Relaxed structures: P42/nmc ZrO2(001) on R-3m CdCN2(01-12)

3 cells of ZrO2(001) on 2 of CdCN2(01-12), with [100] along [2-1-10]; the film is strained by −1.8% and −2.2% in the plane and +1.0% along its normal. The learned potential PET-MAD placed the film on the substrate, for up to three pairs of terminations. DFT then relaxed up to 6 Å on each side of the interface, with the rest of the substrate held and the rest of the film rigid, and the same atoms of each slab alone.

The interface (14 C, 14 Cd, 28 N, 42 O and 21 Zr atoms), relaxed in r2SCAN+rVV10:
119
Lattice="3.5329 0 0 0 10.5452 0 0 0 50.4" pbc="T T F"
N 1.77 1.879 6.639
N 1.77 7.151 6.639
C 1.769 0.704 6.952
Cd 0.003 3.27 7.038
C 1.769 5.977 6.952
Cd 0.003 8.543 7.038
N 1.769 4.783 7.289
N 1.769 10.055 7.289
N 3.532 3.132 9.391
N 3.532 8.405 9.391
Cd 1.765 4.621 9.727
Cd 1.765 9.894 9.727
C 0 1.978 9.799
C 0 7.251 9.799
N 0.001 0.822 10.206
N 0.001 6.094 10.206
N 1.766 4.309 12.088
N 1.766 9.581 12.088
Cd 0 0.538 12.564
C 1.766 3.175 12.564
Cd 0 5.811 12.564
C 1.766 8.447 12.564
N 1.766 2.04 13.04
N 1.766 7.313 13.04
N 0 0.22 14.91
N 0 5.492 14.91
Cd 1.766 1.722 15.385
C 0 4.358 15.385
Cd 1.766 6.994 15.385
C 0 9.631 15.385
N 0 3.224 15.861
N 0 8.496 15.861
N 1.766 1.403 17.731
N 1.766 6.676 17.731
C 1.766 0.269 18.207
Cd 0 2.905 18.207
C 1.766 5.542 18.207
Cd 0 8.178 18.207
N 1.766 4.407 18.683
N 1.766 9.68 18.683
N 0.002 2.565 20.527
N 3.532 7.894 20.551
Cd 1.774 4.074 21.003
C 0.005 6.736 20.967
Cd 1.764 9.371 21.038
C 3.531 1.465 21.062
N 0.01 5.584 21.382
N 3.526 0.352 21.592
N 1.776 3.743 23.293
N 1.767 9.056 23.386
Cd 0.028 5.315 23.729
C 1.791 7.875 23.757
Cd 3.53 10.51 23.847
C 1.713 2.724 23.979
N 1.812 6.722 24.152
N 1.645 1.733 24.695
O 3.508 4.434 25.863
O 3.407 0.172 26.02
O 0.101 7.973 25.971
Zr 1.632 0.735 26.838
Zr 1.739 4.298 26.879
Zr 1.885 7.832 26.876
O 1.749 2.524 27.778
O 1.755 6.042 27.84
O 1.741 9.552 27.945
O 0.002 0.799 28.506
O 3.522 4.276 28.49
O 3.487 7.786 28.566
Zr 3.524 2.528 29.536
Zr 3.523 6.04 29.542
Zr 3.525 9.566 29.528
O 1.757 2.541 30.542
O 1.757 6.025 30.564
O 1.756 9.569 30.594
O 3.524 0.798 31.128
O 3.524 4.277 31.13
O 3.526 7.785 31.14
Zr 1.758 0.773 32.171
Zr 1.758 4.288 32.171
Zr 1.758 7.803 32.171
O 1.758 2.53 33.235
O 1.758 6.045 33.235
O 1.758 9.56 33.235
O 3.525 0.773 33.739
O 3.525 4.288 33.739
O 3.525 7.803 33.739
Zr 3.525 2.53 34.802
Zr 3.525 6.045 34.802
Zr 3.525 9.56 34.802
O 1.758 2.53 35.859
O 1.758 6.045 35.859
O 1.758 9.56 35.859
O 3.525 0.773 36.368
O 3.525 4.288 36.368
O 3.525 7.803 36.368
Zr 1.758 0.773 37.424
Zr 1.758 4.288 37.424
Zr 1.758 7.803 37.424
O 1.756 2.531 38.462
O 1.756 6.046 38.462
O 1.756 9.561 38.462
O 3.52 0.774 39.038
O 3.52 4.289 39.038
O 3.52 7.804 39.038
Zr 3.512 2.531 40.071
Zr 3.512 6.046 40.071
Zr 3.512 9.561 40.071
O 1.747 2.537 41.068
O 1.747 6.052 41.068
O 1.747 9.567 41.068
O 3.514 0.78 41.765
O 3.514 4.295 41.765
O 3.514 7.81 41.765
Zr 1.747 0.776 42.734
Zr 1.747 4.291 42.734
Zr 1.747 7.806 42.734
O 1.745 2.535 43.718
O 1.745 6.05 43.718
O 1.745 9.565 43.718

The strained slab of P42/nmc ZrO2(001) alone (42 O and 21 Zr atoms), relaxed in r2SCAN+rVV10:
63
Lattice="3.5329 0 0 0 10.5452 0 0 0 32" pbc="T T F"
O 3.254 0.767 7.082
O 3.445 4.32 7.088
O 0.158 7.845 7.089
Zr 1.467 0.781 8.042
Zr 1.946 7.835 8.05
Zr 1.676 4.313 8.055
O 1.674 2.542 9.009
O 1.719 6.078 9.022
O 1.699 9.582 9.029
O 3.505 0.792 9.747
O 3.478 4.31 9.731
O 3.438 7.828 9.753
Zr 0.009 2.554 10.739
Zr 0.002 6.066 10.741
Zr 0.006 9.583 10.75
O 1.769 2.553 11.761
O 1.767 6.062 11.766
O 1.769 9.582 11.775
O 0.008 0.796 12.348
O 0.009 4.306 12.345
O 0.01 7.821 12.348
Zr 1.777 0.792 13.381
Zr 1.777 4.307 13.381
Zr 1.777 7.822 13.381
O 1.777 2.55 14.445
O 1.777 6.065 14.445
O 1.777 9.58 14.445
O 0.011 0.792 14.949
O 0.011 4.307 14.949
O 0.011 7.822 14.949
Zr 0.011 2.55 16.013
Zr 0.011 6.065 16.013
Zr 0.011 9.58 16.013
O 1.777 2.55 17.07
O 1.777 6.065 17.07
O 1.777 9.58 17.07
O 0.011 0.792 17.578
O 0.011 4.307 17.578
O 0.011 7.822 17.578
Zr 1.777 0.792 18.635
Zr 1.777 4.307 18.635
Zr 1.777 7.822 18.635
O 1.775 2.55 19.673
O 1.775 6.065 19.673
O 1.775 9.58 19.673
O 0.007 0.793 20.248
O 0.007 4.308 20.248
O 0.007 7.823 20.248
Zr 3.531 2.551 21.282
Zr 3.531 6.066 21.282
Zr 3.531 9.581 21.282
O 1.766 2.556 22.279
O 1.766 6.071 22.279
O 1.766 9.586 22.279
O 0.001 0.8 22.976
O 0.001 4.315 22.976
O 0.001 7.83 22.976
Zr 1.767 0.796 23.945
Zr 1.767 4.311 23.945
Zr 1.767 7.826 23.945
O 1.764 2.554 24.929
O 1.764 6.069 24.929
O 1.764 9.585 24.929
